Relaxed structures: amorphous Ge18Te45.9S36.1

A learned potential made each cell by melting and quenching, and set its density. DFT then relaxed only the atoms.

A cell of the glass (Ge14S29Te37), relaxed in r2SCAN-D3:
80
Lattice="13.7322 0 0 0 13.7322 0 0 0 13.7322" pbc="T T T"
Te 0.441 10.099 0.075
S 8.997 10.184 1.245
S 10.436 13.661 1.34
Ge 12.149 1.34 1.562
S 9.582 3.793 1.696
Te 6.131 4.42 1.752
Ge 7.56 11.747 1.895
S 0.258 0.264 2.192
S 5.191 0.7 2.211
S 2.548 11.994 2.204
Te 4.677 6.673 2.502
S 5.69 10.727 2.505
Te 13.656 9.157 2.65
Te 9.994 7.345 2.791
Ge 11.148 2.967 3.034
Ge 4.495 12.512 3.111
Ge 9.995 13.594 3.499
Te 4.191 2.531 3.569
S 12.631 4.462 3.74
Ge 1.646 10.706 3.774
S 8.082 12.604 3.897
Te 2.733 5.635 4.161
Ge 13.344 13.405 4.28
S 11.474 12.206 4.44
S 9.966 1.834 4.568
Ge 11.357 6.101 4.594
S 3.175 9.454 4.813
Te 9.172 8.902 4.891
S 4.566 12.927 5.3
S 0.96 12.074 5.42
S 13.131 1.516 5.48
Te 5.947 3.053 5.649
Te 13.054 7.678 5.827
Te 7.769 6.917 6.13
Ge 4.189 10.92 6.145
Te 1.692 1.885 6.44
Te 9.819 5.04 6.423
Te 3.877 5.698 6.67
S 6.008 9.823 6.826
Te 0.342 4.04 7.595
Te 8.994 11.652 7.622
Te 11.627 12.344 7.705
Te 4.597 2.607 8.072
S 3.281 11.273 8.148
Te 2.391 7.536 8.176
Te 8.606 1.739 8.329
Te 11.888 2.315 8.285
Te 11.981 6.992 8.347
S 9.316 9.542 8.79
Ge 4.972 9.975 8.834
Te 6.218 0.551 9.084
S 12.888 8.94 9.507
S 4.271 8 9.605
Te 1.514 0.515 9.669
S 7.967 5.382 9.946
S 11.346 3.854 10.121
Ge 11.044 10.056 10.116
S 11.589 12.209 10.141
Ge 9.133 3.464 10.246
S 6.171 11.032 10.35
Te 1.356 3.331 10.531
Te 0.957 6.365 11.221
Te 6.068 5.273 11.403
Te 6.495 9.295 12.071
Te 1.138 13.136 12.141
S 10.659 9.325 12.194
S 8.877 12.534 12.183
Te 4.612 1.86 12.29
S 8.785 2.679 12.307
Ge 8.782 10.387 12.75
Te 3.811 12.861 12.718
S 10.931 5.721 12.803
Te 2.402 3.08 13.228
S 12.377 2.296 13.312
Te 2.854 6.509 13.298
Te 3.024 9.361 13.296
Ge 10.528 3.597 13.403
Te 13.208 6.069 13.585
Te 7.128 13.397 13.647
Te 7.264 6.312 13.684

A cell of the glass (Ge15S29Te37), relaxed in r2SCAN-D3:
81
Lattice="13.7788 0 0 0 13.7788 0 0 0 13.7788" pbc="T T T"
Ge 7.625 12.264 0.251
Te 2.885 2.892 0.352
S 13.708 7.725 0.487
Ge 9.049 7.115 0.682
Ge 2.172 7.82 0.761
S 3.025 9.842 0.854
Te 1.279 0.658 1.006
Te 10.532 0.38 1.098
S 10.577 5.574 1.311
S 7.006 6.554 1.34
Te 6.112 0.183 1.495
S 9.459 12.092 1.551
S 9.936 8.777 1.914
Te 13.39 11.573 1.922
Te 13.426 3.827 2.245
Ge 0.076 6.403 2.306
S 2.262 6.637 2.656
S 7.997 3.58 2.805
Te 2.055 10.603 2.962
Ge 10.634 6.985 3.064
Ge 7.403 5.663 3.332
Te 6.779 9.697 3.461
S 1.486 3.365 3.727
S 12.614 7.257 4.019
S 4.46 9.184 4.04
S 8.935 0.653 4.081
S 5.404 5.706 4.248
Ge 13.019 12.363 4.373
S 12.723 0.804 4.563
Te 4.74 1.97 4.557
S 9.085 6.519 4.623
Te 4.47 12.937 4.621
Ge 8.474 2.738 4.803
S 10.958 11.751 5.033
Ge 10.71 0.172 5.37
Te 7.805 10.362 5.905
Te 10.599 3.63 6.015
Te 0.972 11.328 6.039
Te 0.833 3.448 6.104
Ge 4.419 8.551 6.211
S 2.24 7.948 6.383
Te 6.491 2.752 6.498
Te 6.016 6.479 6.572
Ge 5.823 11.857 6.621
Te 2.164 13.667 6.734
S 2.959 4.352 6.813
Te 10.849 9.114 7.38
Te 10.378 1.419 7.633
S 4.389 10.363 7.561
Ge 2.231 6.224 7.804
Te 13.506 5.849 8.456
Te 10.012 6.825 8.56
Te 6.747 13.322 8.563
Te 0.173 0.268 8.804
S 8.084 4.212 8.848
Te 12.24 10.728 9.119
S 3.842 1.607 9.344
Te 7.299 7.125 9.348
S 10.559 12.42 9.538
S 3.552 6.523 9.581
Te 7.281 9.86 9.79
Te 4.447 13.104 9.996
Te 1.604 2.096 10.29
Te 2.205 10.066 10.327
Te 10.787 3.44 10.708
Te 6.759 3.459 10.675
Te 13.547 6.641 11.124
Ge 2.204 7.541 11.069
Ge 10.192 12.305 11.741
Te 0.375 11.218 12.028
S 8.122 13.081 11.994
Ge 8.356 9.471 12.11
Te 12.985 3.08 12.197
S 8.771 7.267 12.291
S 10.439 10.217 12.418
Te 8.767 3.335 12.595
Te 2.493 12.909 12.817
S 11.727 13.513 12.818
S 3.299 6.827 12.892
Te 5.011 1.507 13.056
S 6.95 10.131 13.773

A cell of the glass (Ge14S29Te37), relaxed in r2SCAN-D3:
80
Lattice="13.7322 0 0 0 13.7322 0 0 0 13.7322" pbc="T T T"
S 7.572 7.426 0.223
Te 2.459 9.368 0.249
S 12.177 8.89 0.437
S 3.652 6.305 0.503
Te 9.07 11.165 0.607
Te 1.49 11.988 0.595
Te 8.872 1.679 0.827
Te 10.761 3.621 0.901
Te 1.91 2.707 1.584
S 0.13 6.283 1.611
Ge 2.107 5.281 1.782
Te 12.3 12.879 1.819
S 6.213 4.222 1.932
Te 5.422 13.657 1.913
Ge 7.658 8.291 2.27
Ge 4.883 5.943 2.393
S 7.307 10.43 2.356
Te 3.828 11.612 2.731
S 9.758 7.644 2.817
Te 9.813 0.092 2.876
S 5.891 7.584 3.459
Te 13.695 2.654 3.657
S 3.157 5.58 3.746
Te 6.006 2.995 4.024
Te 0.063 13.686 3.98
Te 9.842 4.472 4.254
S 10.608 10.75 4.749
Ge 10.24 8.558 4.79
Te 7.018 13.167 5.033
Te 5.516 10.769 5.13
S 12.149 7.416 5.152
Te 10.752 2.087 5.285
Te 7.481 4.68 5.587
S 1.762 7.685 6.04
Te 3.232 0.315 6.06
S 8.488 8.029 6.053
Ge 13.452 8.278 6.745
Te 1.053 3.916 6.799
Ge 11.41 11.012 6.832
S 13.581 10.494 6.92
Te 3.507 11.481 6.928
Te 5.786 0.961 6.961
S 11.082 13.172 7.178
S 4.88 7.059 7.445
Te 8.222 9.958 7.509
Te 11.401 3.505 7.738
Ge 2.672 7.01 7.962
S 10.441 9.797 8.41
S 12.816 7.109 8.544
Te 13.48 1.792 8.723
S 2.001 5.078 8.763
Te 9.058 2.41 8.881
Ge 5.769 5.972 9.165
S 7.957 6.383 9.176
S 5.522 3.733 9.259
Te 3.037 1.417 9.428
S 2.361 8.596 9.52
Te 11.626 13.452 9.547
Te 6.847 11.736 9.861
Ge 0.316 7.987 10.187
Te 2.461 12.495 10.181
Ge 8.763 4.578 10.294
S 13.26 9.966 10.76
Te 11.101 5.379 11.072
S 4.815 6.351 11.155
S 9.866 8.64 11.369
Te 6.086 9.636 11.363
Te 6.593 0.259 11.525
Ge 5.535 4.249 11.456
Te 2.3 2.72 11.714
S 0.436 6.539 11.879
Te 0.402 13.007 11.865
Te 11.96 3.056 12.209
S 7.632 4.139 12.195
Ge 11.575 9.818 12.22
S 10.922 11.877 12.532
S 4.417 2.94 12.843
Ge 8.23 9.242 12.777
Te 4.566 12.973 13.029
Ge 0.347 7.847 13.724

A cell of the glass (Ge15S29Te37), relaxed in r2SCAN-D3:
81
Lattice="13.7788 0 0 0 13.7788 0 0 0 13.7788" pbc="T T T"
Te 12.473 11.846 0.122
Te 9.752 0.773 0.155
Te 0.478 1.363 0.419
Te 13.299 9.306 0.806
Te 7.406 8.797 0.921
S 2.423 4.824 1.273
Ge 0.264 5.57 1.291
Te 7.795 13.117 1.477
Te 8.611 4.107 1.713
S 3.897 13.245 1.728
Te 12.345 3.741 2.06
Te 5.674 1.005 2.205
Te 1.584 10.664 2.231
Te 6.242 5.233 2.318
Te 3.225 8.406 2.509
S 0.158 7.221 2.68
Te 10.603 5.742 2.86
Te 0.183 0.141 2.963
Te 5.622 9.542 3.002
Te 9.863 9.208 3.381
Te 9.647 1.111 3.853
S 10.909 12.858 4.213
Te 3.31 2.777 4.416
S 6.044 4.028 4.445
Te 0.589 2.121 4.823
Te 8.148 7.523 4.809
Ge 9.467 11.295 4.885
S 7.351 12.065 4.949
Te 1.076 9.617 5.737
Te 3.685 12.512 5.687
Te 10.943 2.813 5.76
Te 2.787 5.754 6.22
Te 5.69 5.518 6.29
Te 4.296 1.23 6.485
Ge 9.617 6.095 6.514
Te 12.21 6.156 6.504
S 8.956 3.932 6.639
Ge 7.409 11.073 6.925
Te 1.177 12.055 6.891
S 9.587 10.602 7.024
S 6.014 9.369 7.254
Te 2.101 7.907 7.692
Te 0.752 1.718 7.892
Te 11.936 0.747 7.992
S 8.846 7.07 8.432
S 6.711 12.353 8.603
Ge 12.097 6.088 9.115
Ge 5.906 10.367 9.257
S 3.728 0.06 9.66
S 3.754 3.653 9.659
S 7.31 3.829 9.849
S 0.368 5.53 9.762
S 5.396 6.904 9.823
S 10.794 4.477 10.037
Ge 8.819 5.486 10.003
Te 11.454 8.427 10.038
S 3.883 10.182 10.109
Te 9.894 12.455 10.073
Te 12.62 12.581 10.072
S 7.593 9.651 10.531
Ge 5.434 4.806 10.585
Ge 5.546 0.93 10.885
S 13.673 8.915 10.9
Te 0.451 1.746 10.951
Ge 3.924 12.188 11.091
Te 9.227 1.041 11.267
Ge 6.701 7.815 11.396
Ge 2.557 3.092 11.491
Ge 0.483 6.871 11.558
S 8.413 6.501 11.964
S 5.84 12.665 12.043
S 2.589 7.126 12.174
S 2.215 12.119 12.505
S 4.011 1.797 12.785
S 5.263 4.821 12.81
Ge 3.003 5.055 12.911
S 13.049 5.766 13.055
S 5.515 8.414 13.173
Te 9.92 10.707 13.516
Ge 2.755 0.162 13.692
S 10.79 8.56 13.683

A cell of the glass (Ge14S29Te37), relaxed in r2SCAN-D3:
80
Lattice="13.7322 0 0 0 13.7322 0 0 0 13.7322" pbc="T T T"
S 5.146 5.432 0.368
Ge 0.755 5.868 0.558
S 8.368 3.846 0.874
Ge 3.628 3.903 1.001
Te 10.108 0.743 1.076
Ge 11.959 12.666 1.243
Te 0.401 0.266 1.289
S 13.359 7.523 1.413
Ge 5.386 9.034 1.617
Te 3.199 11.98 1.641
Te 1.53 9.781 1.825
Ge 6.407 4.353 1.851
S 8.38 13.026 1.901
S 7.39 8.192 2.119
S 5 2.644 2.235
S 1.918 4.776 2.156
S 5.39 11.111 2.368
S 4.176 7.698 2.952
S 11.44 11.363 2.978
Te 11.429 4.27 3.138
Te 0.08 1.857 3.59
Ge 9.49 12.283 3.706
Te 11.988 6.976 3.84
Ge 6.203 7.255 3.812
S 6.78 5.113 3.926
S 8.311 10.616 4.618
Te 4.052 13.394 4.573
Te 1.225 10.772 5.136
Te 10.107 0.501 5.333
Te 3.215 4.28 5.413
Te 1.527 0.305 5.516
Te 7.748 1.926 5.494
S 10.351 6.645 5.727
Te 0.586 6.704 5.733
S 6.306 8.034 5.842
Te 4.082 9.413 5.755
Te 10.679 4.258 5.913
Te 0.61 3.631 6.03
Te 13.056 9.175 6.273
Te 5.838 0.327 6.651
Te 7.771 11.274 6.92
S 4.071 3.308 7.435
Te 11.658 12.205 7.859
S 10.524 1.908 8.421
Te 2.058 6.823 8.444
Te 9.22 9.267 8.353
Te 3.545 9.463 8.405
S 0.58 1.15 8.714
Te 9.847 5.537 8.922
S 3.47 12.02 8.934
Ge 2.927 4.445 9.013
Ge 12.187 0.657 9.132
Te 12.46 6.44 9.43
Te 13.313 10.682 9.511
Te 7.681 13.131 9.693
Te 0.792 3.18 10.044
S 3.961 1.197 10.067
Te 7.296 8.551 10.108
Te 9.674 3.204 10.36
S 4.465 4.76 10.653
Ge 5.654 0.164 11.122
Te 11.864 8.452 11.145
Ge 3.046 11.774 11.083
S 11.922 0.411 11.339
S 2.143 9.719 11.307
Ge 4.329 2.765 11.602
Te 9.306 11.992 11.605
Ge 13.229 12.32 11.603
S 1.521 13.183 11.969
S 4.897 12.151 12.29
S 6.202 1.909 12.454
Te 8.198 9.657 12.491
Te 8.497 5.278 12.65
S 2.075 6.647 12.689
S 2.646 2.783 13.109
Te 12.631 4.372 13.172
S 4.824 8.894 13.22
Ge 2.577 8.773 13.333
S 12.22 11.176 13.26
Te 10.876 6.553 13.477

A cell of the glass (Ge15S29Te37), relaxed in r2SCAN-D3:
81
Lattice="13.7788 0 0 0 13.7788 0 0 0 13.7788" pbc="T T T"
Te 2.992 11.688 0.127
Te 13.416 13.08 0.335
Ge 9.58 4.481 0.45
S 8.001 6.026 0.825
S 4.632 4.753 0.89
Ge 5.448 12.183 0.93
S 6.571 10.242 1.105
S 10.285 8.364 1.31
Ge 2.549 4.404 1.615
Te 2.716 9.338 1.575
Te 12.596 9.084 1.771
S 1.712 6.21 2.497
Te 10.339 3.559 2.712
Te 12.656 5.136 2.689
Te 9.156 11.69 2.8
S 5.811 7.325 3.004
S 2.941 2.739 3.071
Ge 5.911 9.525 3.129
Te 5.31 13.457 3.207
Te 7.607 1.222 3.298
Te 12.594 0.534 3.638
Te 3.62 10.494 3.988
Te 6.451 3.514 4.213
Te 1.17 12.943 4.152
Te 12.188 9.183 4.39
Te 7.982 10.149 4.766
Te 10.679 12.825 4.879
Te 1.611 3.292 4.979
Te 8.91 6.96 5.035
Te 12.351 6.366 5.083
Te 6.02 6.974 5.435
Te 2.474 5.913 5.472
S 5.78 11.481 6.238
Te 1.725 9.06 6.515
S 0.557 12.976 6.538
Te 5.919 3.015 6.854
Te 3.896 1.154 6.955
S 9.249 3.756 7.309
S 13.045 3.705 7.447
Ge 8.949 6.012 7.461
S 5.375 9.971 7.492
Te 2.063 11.53 7.729
S 13.774 7.911 7.792
S 2.841 5.424 7.881
Te 7.733 12.827 7.868
Ge 11.082 4.211 8.455
Te 11.439 13.239 8.629
S 10.771 6.415 8.701
Te 6.765 6.77 8.662
Te 7.488 9.546 8.711
Ge 5.442 0.029 8.753
Te 11.192 10.518 8.941
Ge 1.409 6.696 9.029
Ge 13.623 3.539 9.615
Te 9.188 0.408 9.851
Te 1.445 1.654 10.236
S 6.124 1.616 10.262
S 11.524 3.076 10.311
S 4.283 12.605 10.317
S 0.186 5.535 10.506
Te 2.617 8.5 10.487
S 3.963 4.43 11.16
S 7.879 4.585 11.187
Ge 11.816 10.598 11.488
Te 0.189 12.01 11.611
S 8.911 8.036 11.733
Ge 5.174 0.286 11.77
Ge 2.671 2.894 12.132
S 12.426 8.526 12.129
S 5.623 7.446 12.34
Ge 7.57 6.406 12.467
Te 8.214 2.814 12.806
Ge 4.108 5.902 12.841
Te 1.946 7.361 12.885
S 10.217 11.312 12.902
S 11.222 5.401 13.005
Ge 10.64 7.559 13.056
S 6.709 13.108 13.084
S 3.812 1.284 13.222
Te 10.828 13.607 13.356
S 1.251 3.677 13.667
